Relaxed crystal structures

Nb3WTe7Se (R3m), relaxed in optB86b-vdW:
{"group": "R3m", "cell": {"a": 3.604, "c": 81.749}, "sites": [["Nb", "3a", 0, 0, 0], ["Nb", "3a", 0, 0, 0.2491], ["Nb", "3a", 0, 0, 0.4981], ["W", "3a", 0, 0, 0.7464], ["Te", "3a", 0, 0, 0.1419], ["Te", "3a", 0, 0, 0.1874], ["Te", "3a", 0, 0, 0.4351], ["Te", "3a", 0, 0, 0.6439], ["Te", "3a", 0, 0, 0.6895], ["Te", "3a", 0, 0, 0.8929], ["Te", "3a", 0, 0, 0.9385], ["Se", "3a", 0, 0, 0.394]]}

NbWO4 (Cmmm), relaxed in optB86b-vdW:
{"group": "Cmmm", "cell": {"a": 7.062, "b": 7.011, "c": 2.782}, "sites": [["Nb", "2a", 0, 0, 0], ["W", "2c", 0.5, 0, 0.5], ["O", "4g", 0.2889, 0, 0], ["O", "4j", 0, 0.221, 0.5]]}

NbWO2Cl4 (Cm), relaxed in optB86b-vdW:
{"group": "Cm", "cell": {"a": 12.961, "b": 3.814, "c": 6.581, "beta": 105.47}, "sites": [["Nb", "2a", 0, 0, 0.22], ["W", "2a", 0.0006, 0, 0.7903], ["O", "2a", -0.0005, 0.5, 0.2339], ["O", "2a", 0.0008, 0.5, 0.7862], ["Cl", "2a", 0.1573, 0, 0.0854], ["Cl", "2a", 0.8437, 0, 0.918], ["Cl", "2a", 0.1335, 0, 0.582], ["Cl", "2a", 0.8666, 0, 0.4435]]}

Ba3Nb3W2O15 (P4/m), relaxed in optB86b-vdW:
{"group": "P4/m", "cell": {"a": 12.596, "c": 3.964}, "sites": [["Ba", "1a", 0, 0, 0], ["Ba", "1c", 0.5, 0.5, 0], ["Ba", "4j", 0.1709, 0.6661, 0], ["Nb", "2f", 0, 0.5, 0.5], ["W", "4k", 0.0738, 0.2087, 0.5], ["Nb", "4k", 0.5791, 0.2851, 0.5], ["O", "2e", 0, 0.5, 0], ["O", "4j", 0.0756, 0.206, 0], ["O", "4j", 0.5778, 0.2892, 0], ["O", "4k", 0.2142, 0.2811, 0.5], ["O", "4k", 0.3428, 0.0002, 0.5], ["O", "4k", 0.842, 0.4855, 0.5], ["O", "4k", 0.1425, 0.0679, 0.5], ["O", "4k", 0.6399, 0.4293, 0.5]]}

KSrNbWO6 (Pmmm), relaxed in optB86b-vdW:
{"group": "Pmmm", "cell": {"a": 5.659, "b": 5.641, "c": 3.979}, "sites": [["Nb", "1a", 0, 0, 0], ["W", "1f", 0.5, 0.5, 0], ["O", "1c", 0, 0, 0.5], ["O", "1h", 0.5, 0.5, 0.5], ["O", "4y", 0.2592, 0.2465, 0], ["Sr", "1d", 0.5, 0, 0.5], ["K", "1g", 0, 0.5, 0.5]]}

NbWO4F2 (P4/mmm), relaxed in optB86b-vdW:
{"group": "P4/mmm", "cell": {"a": 3.831, "c": 8.14}, "sites": [["Nb", "1a", 0, 0, 0], ["W", "1b", 0, 0, 0.5], ["O", "2f", 0, 0.5, 0], ["O", "2e", 0, 0.5, 0.5], ["F", "2g", 0, 0, 0.2538]]}

Nb2WO6 (P42/mnm), relaxed in optB86b-vdW:
{"group": "P4_2/mnm", "cell": {"a": 4.944, "c": 8.529}, "sites": [["W", "2a", 0, 0, 0], ["Nb", "4e", 0, 0, 0.3259], ["O", "4f", 0.2873, 0.2873, 0], ["O", "8j", 0.2863, 0.2863, 0.3396]]}

NbWO4 (I41md), relaxed in optB86b-vdW:
{"group": "I4_1md", "cell": {"a": 6.938, "c": 5.737}, "sites": [["Nb", "4a", 0, 0, 0], ["W", "4a", 0, 0, 0.4642], ["O", "8b", 0, 0.2783, 0.4952], ["O", "8b", 0, 0.296, 0.9831]]}

Rb2Nb3W3O14F4 (Pmm2), relaxed in optB86b-vdW:
{"group": "Pmm2", "cell": {"a": 7.653, "b": 3.802, "c": 13.136}, "sites": [["Rb", "1b", 0, 0.5, 0], ["Rb", "1d", 0.5, 0.5, 0.5105], ["W", "1c", 0.5, 0, 0.003], ["W", "2e", 0.261, 0, 0.242], ["Nb", "1a", 0, 0, 0.481], ["Nb", "2e", 0.2634, 0, 0.752], ["O", "1d", 0.5, 0.5, -0.0011], ["O", "2f", 0.2496, 0.5, 0.2407], ["O", "1b", 0, 0.5, 0.5094], ["O", "2f", 0.2211, 0.5, 0.7365], ["F", "1a", 0, 0, 0.1821], ["O", "1c", 0.5, 0, 0.2709], ["O", "2e", 0.311, 0, 0.0944], ["F", "1a", 0, 0, 0.8024], ["F", "2e", 0.2127, 0, 0.5896], ["O", "1c", 0.5, 0, 0.7043], ["O", "2e", 0.1752, 0, 0.3793], ["O", "2e", 0.3255, 0, 0.8875]]}

Sr2NbWO5N (Pmmm), relaxed in rev-vdW-DF2:
{"group": "Pmmm", "cell": {"a": 4.011, "b": 4.001, "c": 8.026}, "sites": [["Sr", "2q", 0, 0, 0.26], ["Nb", "1f", 0.5, 0.5, 0], ["W", "1h", 0.5, 0.5, 0.5], ["O", "1b", 0.5, 0, 0], ["O", "1d", 0.5, 0, 0.5], ["O", "1e", 0, 0.5, 0], ["O", "2t", 0.5, 0.5, 0.2486], ["N", "1g", 0, 0.5, 0.5]]}

TiNb2WO8 (C2/m), relaxed in optB86b-vdW:
{"group": "C2/m", "cell": {"a": 9.733, "b": 5.786, "c": 4.849, "beta": 89.57}, "sites": [["W", "2a", 0, 0, 0], ["Ti", "2b", 0, 0.5, 0], ["Nb", "4f", 0.25, 0.25, 0.5], ["O", "4i", 0.1434, 0, 0.2823], ["O", "4i", 0.6443, 0, 0.2869], ["O", "8j", 0.3994, 0.2548, 0.2048]]}

Ti3Nb3W2O16 (P-1), relaxed in optB86b-vdW:
{"group": "P-1", "cell": {"a": 7.39, "b": 7.405, "c": 5.851, "alpha": 66.59, "beta": 66.74, "gamma": 81.17}, "sites": [["W", "1a", 0, 0, 0], ["Ti", "1b", 0, 0, 0.5], ["Ti", "1e", 0.5, 0.5, 0], ["W", "1h", 0.5, 0.5, 0.5], ["Nb", "1d", 0.5, 0, 0], ["Nb", "1f", 0.5, 0, 0.5], ["Nb", "1c", 0, 0.5, 0], ["Ti", "1g", 0, 0.5, 0.5], ["O", "2i", 0.2878, -0.0024, 0.857], ["O", "2i", 0.2902, -0.0007, 0.3551], ["O", "2i", 0.7976, 0.4999, 0.8494], ["O", "2i", 0.7927, 0.4973, 0.3566], ["O", "2i", 0.4972, 0.298, 0.8483], ["O", "2i", 0.4993, 0.298, 0.3563], ["O", "2i", -0.0019, 0.7992, 0.8561], ["O", "2i", -0.0015, 0.799, 0.3458]]}

Ti3Nb3W2O16 (P-1), relaxed in rev-vdW-DF2:
{"group": "P-1", "cell": {"a": 7.393, "b": 7.407, "c": 5.861, "alpha": 66.55, "beta": 66.7, "gamma": 81.12}, "sites": [["W", "1a", 0, 0, 0], ["Ti", "1b", 0, 0, 0.5], ["Ti", "1e", 0.5, 0.5, 0], ["W", "1h", 0.5, 0.5, 0.5], ["Nb", "1d", 0.5, 0, 0], ["Nb", "1f", 0.5, 0, 0.5], ["Nb", "1c", 0, 0.5, 0], ["Ti", "1g", 0, 0.5, 0.5], ["O", "2i", 0.2882, -0.0023, 0.8568], ["O", "2i", 0.2904, -0.0007, 0.355], ["O", "2i", 0.7979, 0.4999, 0.8492], ["O", "2i", 0.793, 0.4974, 0.3564], ["O", "2i", 0.4973, 0.2982, 0.8482], ["O", "2i", 0.4994, 0.2982, 0.3562], ["O", "2i", -0.0018, 0.7994, 0.8559], ["O", "2i", -0.0014, 0.7992, 0.3456]]}

TiO2 (I41/amd), relaxed in optB86b-vdW:
{"group": "I4_1/amd", "origin": 1, "cell": {"a": 3.792, "c": 9.55}, "sites": [["Ti", "4a", 0, 0, 0], ["O", "8e", 0, 0, 0.2084]]}

Ti3Nb3W2O16 (C2/m), relaxed in optB86b-vdW:
{"group": "C2/m", "cell": {"a": 13.526, "b": 5.823, "c": 9.619, "beta": 134.54}, "sites": [["W", "2a", 0, 0, 0], ["Ti", "2b", 0, 0.5, 0], ["W", "2c", 0, 0, 0.5], ["Nb", "2d", 0, 0.5, 0.5], ["Nb", "4e", 0.25, 0.25, 0], ["Ti", "4f", 0.25, 0.25, 0.5], ["O", "4i", 0.1452, 0, 0.003], ["O", "4i", 0.6443, 0, -0.0011], ["O", "4i", 0.149, 0, 0.5025], ["O", "4i", 0.6501, 0, 0.4994], ["O", "8j", 0.1033, 0.2433, 0.7079], ["O", "8j", 0.0997, 0.2443, 0.2004]]}

Ti3Nb3W2O16 (C2), relaxed in optB86b-vdW:
{"group": "C2", "cell": {"a": 19.221, "b": 5.852, "c": 4.792, "beta": 89.94}, "sites": [["Nb", "2a", 0, 0.985, 0], ["Ti", "2a", 0, 0.4947, 0], ["W", "4c", 0.1235, 0.2472, 0.5049], ["Ti", "4c", 0.1235, 0.7393, 0.4978], ["Nb", "4c", 0.2496, -0.0063, -0.0031], ["O", "4c", 0.0733, 0.0015, 0.3034], ["O", "4c", 0.0731, 0.4858, 0.2998], ["O", "4c", 0.1732, -0.0028, 0.7072], ["O", "4c", 0.1741, 0.4905, 0.7081], ["O", "4c", 0.1967, 0.2408, 0.2206], ["O", "4c", 0.0508, 0.2415, 0.7984], ["O", "4c", 0.1972, 0.7443, 0.2158], ["O", "4c", 0.0504, 0.738, 0.801]]}

Ti3Nb3W2O16 (C2), relaxed in r2SCAN+rVV10:
{"group": "C2", "cell": {"a": 19.078, "b": 5.861, "c": 4.767, "beta": 89.5}, "sites": [["Nb", "2a", 0, 0.985, 0], ["Ti", "2a", 0, 0.5068, 0], ["W", "4c", 0.1222, 0.2629, 0.5044], ["Ti", "4c", 0.1239, 0.7104, 0.4969], ["Nb", "4c", 0.2455, -0.0041, -0.0242], ["O", "4c", 0.0734, 0.0071, 0.2957], ["O", "4c", 0.0703, 0.4771, 0.2787], ["O", "4c", 0.1738, -0.0097, 0.6969], ["O", "4c", 0.1789, 0.4846, 0.7195], ["O", "4c", 0.1973, 0.2303, 0.2216], ["O", "4c", 0.0539, 0.2361, 0.7904], ["O", "4c", 0.196, 0.747, 0.2072], ["O", "4c", 0.0508, 0.7411, 0.789]]}
